Relaxed structures from a DFT study of Zr(NMe2)4 adsorbed on a free sheet of graphene

They can include metastable forms and reference structures, such as a clean host or a free molecule. Learned potentials proposed many of the starting structures, and made any amorphous part.

A slab (C58H24N4Zr), relaxed in r2SCAN+rVV10 with the first atom held:
87
Lattice="12.2736 0 0 -6.1368 10.6293 0 0 0 24" pbc="T T F"
C 0 0 5.001
C 2.454 0 5.01
C 4.909 -0.001 5.013
C 7.364 0 5.008
C 9.819 0 5.005
C 0 1.417 5.002
C 2.454 1.417 5.018
C 4.909 1.417 5.022
C 7.364 1.417 5.011
C 9.819 1.417 5.001
C -1.228 2.126 5
C 1.227 2.126 5.013
C 3.682 2.126 5.026
C 6.136 2.126 5.02
C 8.591 2.126 5.003
C -1.228 3.543 5
C 1.227 3.543 5.018
C 3.682 3.543 5.029
C 6.137 3.543 5.021
C 8.591 3.543 5
C -2.455 4.252 4.996
C -0.001 4.252 5.01
C 2.454 4.252 5.026
C 4.909 4.251 5.027
C 7.364 4.251 5.01
C -2.455 5.668 4.995
C 0 5.669 5.01
C 2.454 5.669 5.02
C 4.909 5.669 5.022
C 7.364 5.669 5.006
C -3.682 6.377 4.993
C -1.227 6.377 5
C 1.226 6.377 5.013
C 3.681 6.377 5.019
C 6.136 6.377 5.014
C -3.682 7.794 4.992
C -1.227 7.794 4.998
C 1.226 7.794 5.006
C 3.682 7.795 5.012
C 6.137 7.795 5.009
C -4.91 8.503 5.002
C -2.455 8.503 4.994
C 0 8.503 5.001
C 2.454 8.503 5.008
C 4.909 8.503 5.01
C -4.91 9.92 5.005
C -2.455 9.92 5.007
C 0 9.92 5.006
C 2.454 9.92 5.007
C 4.909 9.92 5.005
H 9.749 3.028 7.527
H -2.429 7.047 7.493
H -0.057 2.799 7.566
H 2.415 7.085 7.558
H 0.982 9.096 7.571
H 8.166 6.982 8.04
H -3.218 8.521 8.062
C -3.127 7.439 8.251
C -0.096 3.289 8.55
C 9.806 3.575 8.479
H 8.991 4.304 8.494
C 1.979 6.836 8.537
C 0.559 8.759 8.529
N -1.189 4.231 8.647
H 2.021 5.747 8.642
H -0.476 9.109 8.577
H 0.868 3.786 8.702
N 0.622 7.32 8.667
H -0.176 2.492 9.307
H 9.616 2.84 9.278
H 2.642 7.266 9.305
H 1.126 9.273 9.323
Zr -0.881 6.122 9.444
N -2.648 7.143 9.582
H 7.749 7.191 10.55
C -3.517 7.629 10.623
H -3.637 8.722 10.575
N -0.248 5.74 11.361
H -1.324 3.943 11.51
H 0.977 7.435 11.531
H -3.107 7.376 11.601
C -0.638 4.558 12.1
C 0.683 6.557 12.11
H 0.232 3.936 12.361
H 1.597 5.999 12.366
H -1.144 4.817 13.042
H 0.244 6.907 13.056

A slab (C58H24N4Zr), relaxed in r2SCAN+rVV10 with the first atom held:
87
Lattice="12.2736 0 0 -6.1368 10.6293 0 0 0 24" pbc="T T F"
C 0 0 5.001
C 2.455 0 4.996
C 4.91 0 4.98
C 7.365 0.001 4.961
C 9.819 0 4.981
C 0 1.417 4.988
C 2.455 1.417 4.986
C 4.91 1.417 4.979
C 7.365 1.417 4.96
C 9.819 1.417 4.97
C -1.227 2.126 4.978
C 1.227 2.126 4.979
C 3.683 2.126 4.982
C 6.137 2.126 4.97
C 8.592 2.126 4.953
C -1.227 3.543 4.97
C 1.228 3.543 4.968
C 3.683 3.543 4.979
C 6.137 3.543 4.973
C 8.592 3.543 4.955
C -2.454 4.252 4.966
C 0.001 4.252 4.967
C 2.455 4.252 4.974
C 4.91 4.252 4.981
C 7.365 4.252 4.969
C -2.454 5.669 4.978
C 0.001 5.669 4.972
C 2.455 5.669 4.975
C 4.91 5.669 4.985
C 7.365 5.669 4.984
C -3.682 6.378 4.988
C -1.227 6.378 4.979
C 1.228 6.378 4.973
C 3.683 6.378 4.979
C 6.137 6.378 4.992
C -3.681 7.795 4.997
C -1.227 7.795 4.983
C 1.228 7.795 4.971
C 3.683 7.795 4.977
C 6.137 7.795 5
C -4.909 8.504 5.004
C -2.454 8.504 4.992
C 0.001 8.504 4.973
C 2.455 8.504 4.969
C 4.91 8.504 4.993
C -4.909 9.921 5.003
C -2.454 9.921 4.992
C 0.001 9.921 4.969
C 2.456 9.921 4.968
C 4.91 9.921 4.997
H 9.119 2.583 7.541
H 0.368 3.115 7.523
H 1.222 9.534 7.52
H 1.043 0.728 7.591
H 3.468 8.446 7.65
H 7.475 3.125 7.895
H 8.848 4.242 8.078
C 8.522 3.2 8.232
H 7.058 0.348 8.504
C -0.03 2.989 8.54
C 1.414 10.001 8.497
C 0.624 0.69 8.608
H -0.861 3.689 8.662
C 3.517 8.872 8.664
N -0.462 1.628 8.783
N 2.829 10.141 8.757
H -5.846 10.292 8.786
H 4.577 8.979 8.918
H 0.768 3.294 9.236
H 1.452 0.892 9.306
H 0.921 9.368 9.252
H 3.092 8.125 9.354
Zr 9.959 1.137 9.569
N 8.705 2.753 9.595
H 6.899 3.523 10.371
H 8.295 4.598 10.537
C 7.983 3.543 10.559
N 10.334 0.588 11.515
H 8.16 3.159 11.564
H -0.149 1.668 11.698
H 2.503 9.985 11.657
C 11.491 0.997 12.284
C 3.356 10.305 12.261
H 12.103 0.134 12.588
H 3.907 9.402 12.569
H 9.101 0.142 13.178
H 11.199 1.526 13.204

A slab (C58H24N4Zr), relaxed in r2SCAN+rVV10 with the first atom held:
87
Lattice="12.2736 0 0 -6.1368 10.6293 0 0 0 24" pbc="T T F"
C 0 0 5.001
C 2.454 0 5.022
C 4.909 0 5.028
C 7.364 0 5.015
C 9.819 0 5.003
C 0 1.417 5.019
C 2.455 1.417 5.035
C 4.909 1.418 5.036
C 7.364 1.417 5.022
C 9.819 1.417 5.015
C -1.228 2.126 5.022
C 1.227 2.126 5.034
C 3.682 2.126 5.042
C 6.137 2.126 5.031
C 8.591 2.126 5.019
C -1.227 3.543 5.027
C 1.227 3.543 5.04
C 3.682 3.544 5.046
C 6.137 3.543 5.029
C 8.591 3.543 5.017
C -2.455 4.252 5.019
C 0 4.252 5.033
C 2.455 4.252 5.044
C 4.909 4.253 5.039
C 7.364 4.252 5.013
C -2.455 5.669 5.011
C 0 5.669 5.025
C 2.455 5.67 5.033
C 4.91 5.67 5.03
C 7.364 5.669 5.004
C -3.682 6.378 4.999
C -1.228 6.378 5.017
C 1.227 6.378 5.019
C 3.682 6.378 5.025
C 6.137 6.378 5.014
C -3.682 7.795 5.003
C -1.228 7.795 5.014
C 1.227 7.795 5.004
C 3.682 7.795 5.004
C 6.137 7.795 5.006
C -4.91 8.504 5.004
C -2.455 8.504 5.013
C 0 8.504 5.011
C 2.454 8.504 4.996
C 4.909 8.504 4.999
C -4.91 9.921 5.006
C -2.455 9.921 5.023
C 0 9.921 5.018
C 2.454 9.921 5.002
C 4.909 9.921 4.995
H 6.92 4.981 7.641
H 2.261 7.477 7.554
H 5.815 9.158 7.641
H -3.767 6.891 7.701
H 11.321 0.152 7.954
H -5.341 10.47 8.03
H 3.098 8.936 8.108
C 5.944 10.05 8.275
C 2.629 8.006 8.445
C 6.737 5.16 8.71
H 2.751 5.307 8.669
C -4.014 7.012 8.766
H 5.714 4.835 8.923
H -3.908 8.072 9.014
H 1.744 8.275 9.044
N 6.921 6.549 9.066
N 3.562 7.196 9.191
H 7.42 4.502 9.271
H -3.254 6.458 9.338
C 2.981 5.922 9.554
N 5.824 9.702 9.673
Zr 5.438 7.701 9.913
H 2.043 6.045 10.118
H 3.664 5.346 10.189
H 0.889 0.64 10.423
H 11.43 0.996 10.37
C -0.11 0.197 10.553
H 5.933 10.512 11.594
N 5.458 7.247 11.914
H 3.716 8.424 12.036
H 7.115 5.989 12.11
C 6.307 6.401 12.717
C 4.357 7.803 12.674
H 3.718 7.019 13.11
H 5.747 5.559 13.155
H 4.708 8.44 13.5
H 6.759 6.954 13.554

The free adsorbate (C8H24N4Zr), relaxed in r2SCAN+rVV10:
37
C8H24N4Zr
Zr -0.026 0.025 0.01
C -2.284 1.356 -1.31
N -1.837 0.993 0.018
C -2.741 1.437 1.051
H -3.25 0.896 -1.565
H -2.395 2.445 -1.426
H -1.56 1.027 -2.069
H -2.86 2.531 1.046
H -2.365 1.146 2.033
H -3.745 1.004 0.928
C 0.857 -2.802 -0.653
N -0.188 -1.829 -0.889
C -1.257 -2.369 -1.695
H 1.341 -3.122 -1.589
H 1.637 -2.386 -0.005
H 0.472 -3.707 -0.16
H -2.039 -1.622 -1.852
H -1.725 -3.246 -1.221
H -0.899 -2.692 -2.685
C 1.306 2.612 -1.017
N 1.385 1.168 -0.965
C 2.491 0.661 -1.746
H 0.45 2.973 -0.44
H 1.194 2.981 -2.048
H 2.209 3.085 -0.602
H 2.528 -0.431 -1.701
H 2.412 0.946 -2.806
H 3.456 1.044 -1.379
C 1.743 0.321 2.676
N 0.626 -0.223 1.942
C -0.114 -1.203 2.711
H 2.281 1.047 2.064
H 1.416 0.828 3.596
H 2.455 -0.463 2.979
H -0.942 -1.616 2.121
H 0.518 -2.049 3.022
H -0.549 -0.766 3.622
